Relaxed structures from a DFT study of the Σ51 (551)[1-10] symmetric tilt grain boundary in fluorite CoSi2

They can include metastable forms and reference structures, such as a clean host or a free molecule. Learned potentials proposed many of the starting structures, and made any amorphous part.

One form of the boundary (32 Co and 64 Si atoms), relaxed in r2SCAN:
96
Lattice="3.7587 0 0 1.8793 13.4211 0 0 0 23.7141" pbc="T T T"
Si 0.854 0.052 0.22
Co 4.602 12.21 0.694
Si 2.722 10.879 0.833
Co 4.59 7.069 1.195
Si 2.71 8.354 1.166
Si 2.711 5.806 1.272
Co 0.851 1.964 1.482
Si 2.727 3.302 1.478
Si 2.732 0.77 1.767
Si 4.598 10.935 2.605
Co 2.717 9.732 3.003
Si 4.596 8.458 3.103
Si 0.848 3.447 3.275
Co 2.726 4.741 3.306
Si 4.602 6.027 3.281
Si 0.854 0.817 3.466
Co 4.608 12.941 3.583
Si 2.717 11.704 4.087
Si 2.742 1.081 5.15
Co 0.855 2.281 5.19
Si 2.707 6.104 5.194
Co 4.599 7.448 5.201
Si 2.734 3.557 5.251
Si 2.731 8.821 5.275
Si 2.831 11.512 6.368
Co 4.701 12.762 6.509
Si 0.927 0.648 6.809
Si 4.534 5.988 6.96
Si 0.816 3.355 7.144
Co 2.634 4.75 7.209
Si 4.754 8.428 7.344
Co 2.868 9.702 7.623
Si 4.744 11.045 8.012
Si 2.815 0.361 8.541
Co 0.923 1.701 8.776
Si 2.788 3.02 8.888
Co 1.16 6.744 9.076
Si 3.02 5.509 9.292
Si 2.999 8.099 9.251
Si 2.882 10.752 9.755
Co 4.753 12.123 10.146
Si 0.993 0.081 10.372
Si 1.045 2.701 10.808
Co 2.946 4.007 10.966
Si 1.079 5.29 11.028
Si 4.818 7.756 11.198
Co 2.938 9.032 11.305
Si 4.81 10.253 11.471
Si 4.784 13.369 12.077
Co 1.036 1.211 12.551
Si 2.916 2.542 12.69
Si 2.928 5.067 13.023
Co 1.048 6.352 13.052
Si 2.927 7.615 13.129
Si 2.911 10.119 13.335
Co 4.787 11.458 13.339
Si 2.906 12.651 13.624
Si 1.04 2.486 14.462
Co 2.921 3.689 14.86
Si 1.042 4.963 14.96
Si 1.036 7.395 15.138
Si 4.79 9.975 15.132
Co 2.912 8.68 15.163
Si 4.784 12.604 15.323
Co 1.03 0.48 15.44
Si 2.92 1.717 15.944
Co 4.783 11.14 17.047
Si 2.896 12.34 17.007
Si 2.907 4.6 17.132
Co 1.039 5.973 17.058
Si 2.931 7.317 17.051
Si 2.904 9.864 17.108
Si 2.807 1.909 18.225
Co 0.937 0.659 18.366
Si 4.711 12.774 18.666
Si 1.104 7.433 18.817
Si 4.822 10.066 19.002
Co 3.004 8.671 19.066
Si 0.884 4.993 19.201
Co 2.77 3.719 19.48
Si 0.894 2.376 19.869
Si 2.823 13.061 20.398
Co 4.715 11.72 20.633
Si 2.85 10.401 20.745
Co 4.478 6.678 20.933
Si 2.639 5.322 21.108
Si 2.618 7.912 21.149
Si 2.756 2.669 21.612
Co 0.885 1.298 22.003
Si 4.645 13.341 22.229
Si 4.593 10.72 22.665
Co 2.692 9.414 22.823
Si 4.559 8.131 22.885
Si 0.82 5.665 23.055
Co 2.7 4.389 23.162
Si 0.828 3.168 23.328

One form of the boundary (32 Co and 64 Si atoms), relaxed in r2SCAN:
96
Lattice="3.7587 0 0 1.8793 13.4211 0 0 0 23.8008" pbc="T T T"
Si 1.879 6.638 0.121
Si 1.879 3.983 0.547
Co 3.759 2.665 0.717
Si 1.879 1.365 0.811
Co 1.879 11.009 1.142
Si 3.759 12.293 1.08
Si 3.759 9.741 1.293
Si 3.759 6.856 1.824
Co 1.879 5.511 2.289
Si 3.759 4.167 2.425
Si 3.759 1.621 2.774
Co 1.879 0.342 2.897
Si 1.879 12.489 2.926
Co 3.759 8.671 3.25
Si 1.879 9.982 3.188
Si 1.879 7.453 3.444
Si 1.879 4.205 4.201
Co 3.759 2.992 4.613
Si 1.879 1.744 4.826
Si 3.759 10.178 4.976
Co 1.879 11.48 4.975
Si 3.759 12.744 5.007
Si 3.759 7.462 5.146
Co 1.879 6.172 5.253
Si 3.759 4.94 5.723
Si 1.879 7.76 6.804
Co 3.759 8.95 6.847
Co 1.879 0.713 6.94
Si 3.759 2.081 6.929
Si 1.879 10.225 6.863
Si 1.879 12.786 6.927
Si 3.759 4.775 8.013
Co 1.879 6.028 8.153
Si 3.759 7.333 8.469
Si 3.759 10.04 8.8
Co 1.879 11.36 8.812
Si 3.759 12.65 8.782
Si 1.879 1.693 9.08
Co 3.759 2.976 9.279
Si 1.879 4.313 9.655
Si 1.879 7.089 10.177
Co 3.759 8.41 10.432
Si 1.879 9.743 10.549
Co 1.879 0.151 10.901
Si 1.879 12.282 10.887
Si 3.759 1.447 10.984
Si 3.759 4.065 11.423
Co 1.879 5.422 11.718
Si 3.759 6.783 12.021
Si 3.759 9.438 12.448
Co 1.879 10.757 12.617
Si 3.759 12.056 12.711
Si 1.879 1.128 12.981
Co 3.759 2.412 13.043
Si 1.879 3.68 13.193
Si 1.879 6.565 13.724
Co 3.759 7.91 14.189
Si 1.879 9.254 14.325
Si 1.879 11.8 14.674
Si 3.759 0.932 14.826
Co 3.759 13.079 14.797
Si 3.759 3.439 15.088
Co 1.879 4.75 15.15
Si 3.759 5.968 15.344
Si 3.759 9.216 16.101
Co 1.879 10.429 16.514
Si 3.759 11.677 16.727
Si 1.879 0.677 16.907
Co 3.759 1.941 16.875
Si 1.879 3.243 16.876
Si 1.879 5.96 17.047
Co 3.759 7.249 17.154
Si 1.879 8.481 17.623
Co 1.879 4.471 18.747
Si 3.759 5.662 18.705
Si 3.759 0.635 18.828
Si 3.759 3.196 18.763
Si 1.879 11.34 18.83
Co 3.759 12.708 18.84
Si 1.879 8.646 19.913
Co 3.759 7.393 20.053
Si 1.879 6.088 20.369
Si 1.879 0.771 20.682
Co 3.759 2.061 20.712
Si 1.879 3.381 20.7
Si 3.759 11.728 20.981
Co 1.879 10.445 21.18
Si 3.759 9.109 21.555
Si 3.759 6.332 22.077
Co 1.879 5.011 22.332
Si 3.759 3.678 22.449
Si 3.759 1.139 22.787
Co 3.759 13.27 22.801
Si 1.879 11.974 22.884
Si 1.879 9.356 23.323
Co 3.759 7.999 23.618

One form of the boundary (34 Co and 68 Si atoms), relaxed in r2SCAN:
102
Lattice="3.7587 0 0 1.8793 13.4211 0 0 0 25.3519" pbc="T T T"
Si 1.879 8.59 0.021
Co 3.759 1.859 0.226
Si 1.879 3.34 0.235
Si 1.879 5.994 0.176
Co 3.759 7.387 0.279
Si 1.879 0.867 1.028
Si 3.759 11.833 1.105
Co 1.879 10.549 1.151
Si 3.759 9.281 1.549
Si 3.759 5.965 1.997
Co 1.879 4.704 2.063
Si 3.759 3.434 2.209
Si 3.759 1.004 2.699
Co 3.759 13.177 2.936
Si 1.879 11.863 3.073
Co 3.759 7.868 3.297
Si 1.879 9.258 3.288
Si 1.879 6.491 3.646
Si 1.879 3.83 4.148
Co 3.759 2.514 4.376
Si 1.879 1.223 4.685
Co 1.879 10.729 5.028
Si 3.759 12.078 4.966
Si 3.759 9.426 5.102
Si 3.759 6.853 5.466
Co 1.879 5.524 5.687
Si 3.759 4.184 5.947
Si 3.759 1.493 6.458
Co 1.879 0.142 6.769
Si 1.879 12.254 6.793
Co 3.759 8.473 7.147
Si 1.879 9.772 7.14
Si 1.879 7.169 7.278
Si 1.879 4.485 7.682
Co 3.759 3.16 8.027
Si 1.879 1.87 8.171
Co 1.879 11.292 8.93
Si 3.759 12.574 8.86
Si 3.759 9.947 8.982
Si 3.759 7.435 9.181
Si 3.759 4.935 9.344
Co 1.879 6.156 9.279
Si 1.879 2.142 10.486
Si 1.879 12.554 10.758
Co 3.759 3.408 10.987
Si 1.879 4.747 11.03
Co 3.759 8.812 11.024
Si 1.879 10.099 10.994
Si 1.879 7.473 11.089
Co 1.879 0.125 11.725
Si 3.759 1.426 12.022
Si 3.759 4.831 12.697
Si 3.759 7.427 12.852
Si 3.759 10.081 12.911
Co 1.879 11.562 12.902
Co 1.879 6.034 12.955
Si 3.759 12.554 13.704
Si 1.879 1.589 13.781
Co 3.759 2.872 13.827
Si 1.879 4.14 14.225
Si 1.879 7.456 14.673
Co 3.759 8.717 14.739
Si 1.879 9.987 14.885
Si 1.879 12.417 15.375
Co 1.879 0.244 15.612
Si 3.759 1.558 15.749
Si 3.759 4.163 15.964
Co 1.879 5.553 15.973
Si 3.759 6.93 16.322
Si 3.759 9.591 16.824
Co 1.879 10.907 17.052
Si 3.759 12.198 17.361
Si 1.879 1.343 17.642
Co 3.759 2.692 17.704
Si 1.879 3.996 17.778
Si 1.879 6.568 18.142
Co 3.759 7.897 18.363
Si 1.879 9.238 18.623
Si 1.879 11.928 19.134
Co 3.759 13.279 19.445
Si 3.759 1.167 19.469
Si 3.759 3.649 19.816
Co 1.879 4.948 19.823
Si 3.759 6.252 19.954
Si 3.759 8.936 20.358
Co 1.879 10.261 20.703
Si 3.759 11.551 20.847
Si 1.879 0.847 21.536
Co 3.759 2.129 21.606
Si 1.879 3.474 21.658
Si 1.879 5.986 21.857
Co 3.759 7.265 21.955
Si 1.879 8.486 22.02
Si 3.759 11.279 23.162
Si 3.759 0.867 23.433
Si 3.759 3.322 23.67
Co 1.879 4.609 23.7
Si 3.759 8.674 23.706
Co 1.879 10.013 23.663
Si 3.759 5.948 23.765
Co 3.759 13.296 24.401
Si 1.879 11.995 24.698

One form of the boundary (68 Co and 136 Si atoms), relaxed in r2SCAN:
204
Lattice="7.5173 0 0 1.8793 13.4211 0 0 0 25.4812" pbc="T T T"
Co 3.75 8.063 0.122
Co 7.5 8.066 0.118
Si 5.63 6.728 0.249
Si 1.866 6.732 0.261
Si 1.865 4.057 0.625
Si 5.629 4.064 0.622
Co 3.753 2.743 0.837
Co 7.5 2.73 0.775
Si 1.876 1.414 0.969
Si 5.617 1.424 1.072
Si 3.742 12.269 1.302
Si 7.502 12.285 1.432
Co 5.62 10.989 1.647
Co 1.868 10.986 1.652
Si 3.744 9.675 1.763
Si 7.505 9.679 1.766
Si 7.514 7.032 2.155
Si 3.745 7.063 2.159
Co 1.894 5.678 2.306
Co 5.606 5.688 2.296
Si 7.51 4.347 2.405
Si 3.747 4.308 2.467
Si 7.51 1.628 2.758
Si 3.752 1.651 2.864
Co 1.896 0.304 3.023
Co 5.615 0.333 3.21
Si 1.867 12.491 3.398
Si 5.644 12.492 3.448
Si 5.631 7.441 3.838
Co 7.524 8.74 3.831
Co 3.748 8.76 3.835
Si 5.644 10.048 3.803
Si 1.871 10.052 3.806
Si 1.88 7.401 3.88
Si 1.904 4.467 4.187
Si 5.594 4.48 4.166
Co 7.508 3.214 4.406
Si 1.772 1.877 4.571
Si 5.783 1.913 4.725
Co 3.743 3.045 4.763
Si 3.733 12.818 5.194
Si 7.548 12.93 5.534
Si 7.496 5.019 5.714
Co 5.621 6.219 5.703
Si 3.743 7.528 5.723
Si 7.525 7.521 5.73
Si 3.763 10.184 5.692
Si 7.517 10.196 5.69
Co 1.878 11.624 5.661
Co 5.63 11.618 5.686
Co 1.897 6.149 5.769
Si 3.773 4.97 5.863
Co 0.386 0.881 6.326
Si 4.862 2.64 6.789
Si 2.119 2.332 6.895
Co 7.216 3.22 7.017
Si 1.752 4.61 7.402
Si 5.636 4.804 7.423
Si 1.88 7.524 7.581
Si 5.642 7.534 7.573
Co 3.757 8.839 7.588
Co 7.526 8.833 7.587
Si 1.883 10.174 7.581
Si 5.644 10.18 7.598
Si 5.674 12.705 7.832
Co 5.712 0.707 7.871
Si 1.924 12.665 7.913
Co 1.905 0.601 8.366
Si 3.776 1.765 8.662
Si 7.552 1.821 8.697
Si 7.47 4.54 9.092
Si 3.755 4.643 9.136
Co 1.853 5.866 9.219
Co 5.629 5.936 9.272
Si 3.736 7.264 9.342
Si 7.518 7.259 9.341
Si 3.785 9.89 9.621
Si 7.534 9.873 9.621
Co 1.887 11.205 9.681
Co 5.679 11.221 9.699
Si 7.536 12.56 9.773
Si 3.785 12.482 10.015
Si 1.889 1.626 10.44
Si 5.662 1.647 10.351
Co 3.788 2.94 10.585
Co 7.522 2.932 10.669
Si 1.879 4.252 10.883
Si 5.654 4.281 10.889
Si 1.888 6.99 11.221
Si 5.647 7.015 11.258
Co 3.765 8.336 11.341
Co 7.531 8.327 11.35
Si 1.889 9.657 11.449
Si 5.65 9.662 11.468
Si 1.889 12.213 11.782
Si 5.657 12.201 11.821
Co 5.65 0.089 11.954
Co 1.899 0.076 12.103
Si 3.766 1.398 12.314
Si 7.543 1.382 12.337
Si 3.771 4.011 12.683
Si 7.53 4.022 12.712
Co 1.897 5.355 12.859
Co 5.647 5.358 12.863
Si 3.766 6.693 12.989
Si 7.531 6.689 13.002
Si 3.768 9.358 13.363
Si 7.531 9.364 13.366
Co 1.897 10.691 13.515
Co 5.644 10.678 13.578
Si 7.521 12.007 13.71
Si 3.78 11.997 13.812
Si 5.654 1.152 14.043
Si 1.895 1.136 14.173
Co 3.777 2.432 14.388
Co 7.529 2.435 14.392
Si 1.892 3.742 14.506
Si 5.652 3.746 14.503
Si 1.883 6.389 14.896
Si 5.652 6.358 14.9
Co 3.791 7.733 15.037
Co 7.503 7.743 15.046
Si 1.886 9.074 15.146
Si 5.65 9.113 15.208
Si 1.887 11.793 15.499
Si 5.645 11.77 15.605
Co 7.5 13.117 15.763
Co 3.782 13.088 15.951
Si 7.529 0.93 16.139
Si 3.752 0.929 16.189
Si 3.753 3.373 16.544
Si 7.526 3.369 16.546
Co 1.873 4.681 16.571
Co 5.649 4.661 16.576
Si 3.766 5.98 16.578
Si 7.517 6.02 16.62
Si 3.803 8.941 16.907
Si 7.493 8.955 16.928
Co 1.889 10.207 17.147
Si 7.624 11.544 17.312
Co 5.654 10.376 17.503
Si 3.614 11.508 17.466
Si 5.663 0.603 17.935
Si 1.848 0.491 18.275
Co 3.766 1.803 18.426
Co 7.519 1.798 18.402
Si 1.88 3.225 18.431
Si 5.633 3.237 18.432
Co 3.776 7.202 18.443
Si 1.872 5.9 18.471
Si 5.654 5.893 18.463
Co 7.499 7.272 18.51
Si 1.901 8.402 18.454
Si 5.624 8.451 18.603
Co 9.011 12.54 19.067
Si 4.535 10.781 19.53
Si 7.278 11.09 19.635
Co 2.18 10.201 19.758
Si 7.645 8.811 20.143
Si 3.76 8.617 20.163
Si 3.753 3.241 20.338
Si 7.514 3.247 20.321
Co 1.871 4.589 20.328
Co 5.639 4.582 20.328
Si 3.755 5.887 20.314
Si 7.517 5.897 20.322
Si 3.722 0.716 20.572
Co 3.684 12.714 20.612
Si 7.473 0.757 20.653
Co 7.492 12.82 21.107
Si 1.844 11.6 21.438
Si 5.62 11.656 21.403
Si 1.927 8.881 21.833
Si 5.642 8.778 21.876
Co 3.768 7.486 22.012
Co 7.543 7.555 21.96
Si 1.879 6.162 22.082
Si 5.661 6.158 22.083
Co 3.718 2.2 22.439
Co 7.51 2.216 22.422
Si 1.863 3.548 22.362
Si 5.611 3.531 22.362
Si 1.86 0.862 22.513
Si 5.612 0.94 22.756
Si 3.735 11.774 23.091
Si 7.508 11.795 23.181
Co 5.609 10.482 23.326
Co 1.875 10.489 23.41
Si 3.743 9.14 23.629
Si 7.518 9.169 23.624
Si 3.75 6.406 23.998
Si 7.508 6.431 23.961
Co 1.865 5.095 24.09
Co 5.632 5.085 24.082
Si 3.746 3.759 24.209
Si 7.508 3.764 24.19
Si 7.508 1.208 24.523
Si 3.739 1.22 24.562
Co 3.747 13.332 24.695
Co 7.497 13.345 24.844
Si 1.854 12.039 25.078
Si 5.63 12.023 25.055
Si 5.626 9.41 25.424
Si 1.866 9.399 25.452

One form of the boundary (34 Co and 68 Si atoms), relaxed in r2SCAN:
102
Lattice="3.7587 0 0 1.8793 13.4211 0 0 0 25.466" pbc="T T T"
Si 2.981 10.781 0.195
Co 4.859 9.464 0.339
Si 2.984 8.126 0.507
Si 2.982 5.538 0.854
Co 1.099 4.248 1.161
Si 2.976 2.944 1.314
Si 2.973 0.326 1.734
Co 2.991 12.375 1.918
Si 4.883 11 2.032
Si 4.875 8.338 2.305
Co 2.958 7.021 2.563
Si 1.076 5.781 2.898
Si 1.046 3.354 3.344
Si 1.055 0.729 3.437
Co 2.931 2.057 3.405
Si 3.033 11.122 3.761
Si 3.136 8.566 4.108
Co 5.001 9.777 4.159
Si 2.928 6.167 4.74
Si 2.888 3.518 5.231
Co 1.029 4.981 5.212
Si 2.877 0.78 5.274
Co 2.879 12.853 5.283
Si 4.765 11.63 5.414
Co 4.261 7.758 6.009
Si 2.351 9.143 6.295
Si 2.848 11.357 6.983
Si 0.925 0.833 7.101
Co 2.812 2.149 7.107
Si 0.937 3.489 7.107
Si 4.492 5.97 7.491
Co 2.533 7.389 7.777
Si 4.437 8.581 8.186
Si 4.62 11.402 8.659
Co 2.732 12.658 8.776
Si 2.742 0.59 8.88
Si 2.651 3.164 9.167
Co 0.76 4.475 9.232
Si 2.636 5.804 9.444
Si 2.615 8.366 9.903
Co 4.516 9.705 10.107
Si 2.661 11.033 10.43
Si 0.793 0.299 10.787
Co 2.666 1.619 10.901
Si 0.784 2.943 10.999
Si 4.528 5.505 11.331
Co 2.65 6.818 11.537
Si 4.529 8.137 11.808
Si 4.534 10.757 12.218
Co 2.652 12.095 12.421
Si 2.658 0.008 12.577
Si 2.657 2.64 12.928
Co 0.779 3.957 13.072
Si 2.654 5.295 13.24
Si 2.656 7.883 13.587
Co 4.539 9.173 13.894
Si 2.662 10.477 14.047
Si 2.665 13.096 14.467
Co 2.647 1.046 14.651
Si 0.755 2.421 14.765
Si 0.763 5.083 15.038
Co 2.68 6.401 15.296
Si 4.562 7.64 15.631
Si 4.592 10.067 16.077
Co 2.707 11.364 16.138
Si 4.583 12.692 16.17
Si 2.605 2.299 16.494
Si 2.502 4.855 16.841
Co 0.637 3.644 16.892
Si 2.71 7.254 17.473
Co 4.609 8.44 17.945
Co 2.759 0.568 18.016
Si 2.75 9.903 17.964
Si 2.761 12.641 18.007
Si 0.873 1.791 18.147
Co 1.376 5.663 18.742
Si 3.287 4.279 19.028
Si 2.79 2.064 19.716
Si 4.701 9.932 19.84
Co 2.826 11.272 19.84
Si 4.713 12.588 19.834
Si 1.146 7.451 20.224
Co 3.105 6.032 20.51
Si 1.201 4.84 20.919
Si 1.018 2.019 21.392
Co 2.906 0.763 21.509
Si 2.896 12.831 21.613
Si 2.987 10.257 21.9
Co 4.878 8.946 21.965
Si 3.002 7.617 22.177
Si 3.023 5.055 22.636
Co 1.122 3.716 22.84
Si 2.977 2.388 23.163
Si 4.845 13.122 23.52
Co 2.972 11.802 23.634
Si 4.853 10.478 23.732
Si 1.11 7.916 24.064
Co 2.988 6.603 24.27
Si 1.109 5.284 24.541
Si 1.104 2.664 24.951
Co 2.986 1.326 25.154
Si 2.98 13.413 25.31

The cleaved cell (34 Co and 68 Si atoms), relaxed in r2SCAN:
102
Lattice="3.7587 0 0 1.8793 13.4211 0 0 0 38.3519" pbc="T T F"
Si 1.88 2.407 6.83
Co 3.76 3.745 6.884
Si 1.88 5.017 7.125
Si 1.88 7.617 7.487
Co 3.76 8.951 7.561
Si 1.88 10.247 7.855
Si 1.88 12.936 8.206
Co 1.88 0.75 8.331
Si 3.76 2.11 8.501
Si 3.76 4.744 8.925
Co 1.88 6.068 9.153
Si 3.76 7.405 9.255
Si 3.76 10.01 9.598
Co 1.88 11.313 9.847
Si 3.76 12.63 10.054
Si 1.88 1.803 10.373
Co 3.76 3.119 10.557
Si 1.88 4.423 10.75
Si 1.88 7.17 11.154
Co 3.76 8.475 11.302
Si 1.88 9.784 11.559
Si 1.88 12.383 11.896
Co 1.88 0.268 12.104
Si 3.76 1.578 12.262
Si 3.76 4.195 12.596
Co 1.88 5.526 12.755
Si 3.76 6.845 12.945
Si 3.76 9.524 13.353
Co 1.88 10.854 13.616
Si 3.76 12.161 13.82
Si 1.88 1.308 14.159
Co 3.76 2.629 14.3
Si 1.88 3.923 14.415
Si 1.88 6.573 14.801
Co 3.76 7.905 14.971
Si 1.88 9.229 15.218
Si 1.88 11.887 15.669
Co 3.76 13.23 15.944
Si 3.76 1.12 16.028
Si 3.76 3.622 16.388
Co 1.88 4.922 16.448
Si 3.76 6.231 16.557
Si 3.76 8.94 16.956
Co 1.88 10.262 17.303
Si 3.76 11.549 17.407
Si 1.88 0.854 17.974
Co 3.76 2.09 18.175
Si 1.88 3.452 18.26
Si 1.88 5.974 18.465
Co 3.76 7.262 18.547
Si 1.88 8.477 18.611
Si 3.76 11.281 19.733
Si 3.76 0.828 20.007
Si 3.76 3.29 20.241
Co 1.88 10.004 20.25
Co 1.88 4.586 20.301
Si 3.76 8.668 20.301
Si 3.76 5.929 20.351
Co 3.76 13.271 21.022
Si 1.88 11.977 21.292
Si 1.88 8.576 21.959
Si 1.88 5.976 22.129
Co 3.76 1.837 22.16
Si 1.88 3.321 22.187
Co 3.76 7.366 22.224
Si 1.88 0.859 22.974
Si 3.76 11.819 23.047
Co 1.88 10.524 23.106
Si 3.76 9.262 23.495
Si 3.76 5.954 23.949
Co 1.88 4.695 24.026
Si 3.76 3.424 24.124
Si 3.76 0.996 24.653
Co 3.76 13.167 24.874
Si 1.88 11.847 25.017
Co 3.76 7.849 25.236
Si 1.88 9.236 25.243
Si 1.88 6.462 25.631
Si 1.88 3.841 26.135
Co 3.76 2.547 26.279
Si 1.88 1.247 26.592
Si 3.76 12.052 26.885
Co 1.88 10.715 26.987
Si 3.76 9.379 27.069
Si 3.76 6.785 27.399
Co 1.88 5.495 27.71
Si 3.76 4.153 27.958
Si 3.76 1.503 28.357
Co 1.88 0.174 28.62
Si 1.88 12.257 28.753
Si 1.88 9.65 29.041
Co 3.76 8.318 29.052
Si 1.88 7.052 29.409
Si 1.88 4.473 29.798
Co 3.76 3.111 29.996
Si 1.88 1.893 30.157
Si 3.76 12.412 30.533
Si 3.76 9.791 30.841
Co 1.88 11.155 30.753
Si 3.76 7.379 31.181
Co 1.88 6.059 31.449
Si 3.76 4.738 31.522

The cleaved cell (34 Co and 68 Si atoms), relaxed in r2SCAN:
102
Lattice="3.7587 0 0 1.8793 13.4211 0 0 0 38.3519" pbc="T T F"
Si 3.76 5.239 6.542
Co 1.88 6.552 6.606
Si 3.76 7.815 6.911
Si 1.88 2.384 8.002
Co 3.76 3.639 8.097
Si 1.88 4.961 8.246
Si 1.88 7.617 8.622
Co 3.76 8.971 8.82
Si 1.88 10.197 9.034
Si 1.88 12.88 9.404
Co 1.88 0.702 9.529
Si 3.76 2.039 9.74
Si 3.76 4.706 10.114
Co 1.88 6.034 10.294
Si 3.76 7.364 10.461
Si 3.76 9.995 10.874
Co 1.88 11.292 11.066
Si 3.76 12.603 11.259
Si 1.88 1.771 11.575
Co 3.76 3.086 11.769
Si 1.88 4.409 11.927
Si 1.88 7.104 12.327
Co 3.76 8.417 12.526
Si 1.88 9.737 12.766
Si 1.88 12.344 13.117
Co 1.88 0.233 13.314
Si 3.76 1.54 13.469
Si 3.76 4.157 13.802
Co 1.88 5.478 13.955
Si 3.76 6.786 14.146
Si 3.76 9.485 14.557
Co 1.88 10.819 14.838
Si 3.76 12.136 15.037
Si 1.88 1.271 15.379
Co 3.76 2.583 15.505
Si 1.88 3.868 15.597
Si 1.88 6.509 15.994
Co 3.76 7.86 16.17
Si 1.88 9.191 16.426
Si 1.88 11.86 16.875
Co 3.76 13.217 17.168
Si 3.76 1.073 17.268
Si 3.76 3.528 17.624
Co 1.88 4.822 17.641
Si 3.76 6.131 17.717
Si 3.76 8.888 18.136
Si 3.76 11.55 18.541
Co 1.88 10.263 18.599
Co 3.76 2.002 19.426
Si 1.88 0.651 19.514
Si 1.88 3.352 19.484
Si 1.88 5.892 19.62
Co 3.76 7.186 19.68
Si 1.88 8.368 19.751
Si 3.76 11.025 20.809
Si 3.76 0.84 21.412
Si 3.76 3.293 21.444
Co 1.88 9.856 21.376
Co 1.88 4.587 21.475
Si 3.76 5.898 21.521
Si 3.76 8.541 21.461
Co 3.76 13.048 21.833
Si 1.88 11.873 22.289
Si 1.88 8.523 23.13
Si 1.88 5.976 23.302
Si 1.88 3.414 23.426
Co 3.76 7.341 23.392
Co 3.76 2.089 23.471
Si 1.88 0.878 23.781
Si 3.76 11.825 24.032
Co 1.88 10.526 24.152
Si 3.76 9.272 24.627
Si 3.76 6.022 25.163
Si 3.76 3.525 25.312
Co 1.88 4.813 25.252
Si 3.76 1.054 25.627
Co 3.76 13.194 25.817
Si 1.88 11.887 26.039
Co 3.76 7.924 26.435
Si 1.88 9.285 26.353
Si 1.88 6.555 26.815
Si 1.88 3.85 27.269
Co 3.76 2.562 27.405
Si 1.88 1.263 27.553
Si 3.76 12.106 27.873
Co 1.88 10.773 28.046
Si 3.76 9.445 28.248
Si 3.76 6.825 28.577
Co 1.88 5.513 28.852
Si 3.76 4.173 29.088
Si 3.76 1.549 29.46
Co 1.88 0.229 29.593
Si 1.88 12.329 29.755
Si 1.88 9.735 30.107
Co 3.76 8.37 30.261
Si 1.88 7.169 30.448
Si 1.88 4.42 30.823
Co 3.76 3.132 31.132
Si 1.88 1.813 31.205
Si 3.76 12.544 31.562
Si 3.76 9.965 31.81
Co 1.88 11.293 31.792
